Relaxed structures: Li2BaGeO4

In Li2BaGeO4, every Ge atom was replaced by Si, Ti or Sn. Each began in the structure of Li2BaGeO4, and the atoms and the lattice relaxed within its symmetry.

Li2BaTiO4 (I-42m), relaxed in r2SCAN:
{"group": "I-42m", "cell": {"a": 5.44, "c": 7.185}, "sites": [["Ba", "2a", 0, 0, 0], ["Li", "4d", 0, 0.5, 0.25], ["O", "8i", 0.1898, 0.1898, 0.3472], ["Ti", "2b", 0, 0, 0.5]]}

Li2BaSnO4 (I-42m), held on the lattice of Li2BaGeO4, relaxed in r2SCAN:
{"group": "I-42m", "cell": {"a": 5.392, "c": 7.15}, "sites": [["Ba", "2a", 0, 0, 0], ["Li", "4d", 0, 0.5, 0.25], ["O", "8i", 0.2031, 0.2031, 0.3337], ["Sn", "2b", 0, 0, 0.5]]}

Li2BaSnO4 (I-42m), held on the lattice of Li2BaGeO4, relaxed in PBEsol:
{"group": "I-42m", "cell": {"a": 5.378, "c": 7.088}, "sites": [["Ba", "2a", 0, 0, 0], ["Li", "4d", 0, 0.5, 0.25], ["O", "8i", 0.2048, 0.2048, 0.3324], ["Sn", "2b", 0, 0, 0.5]]}
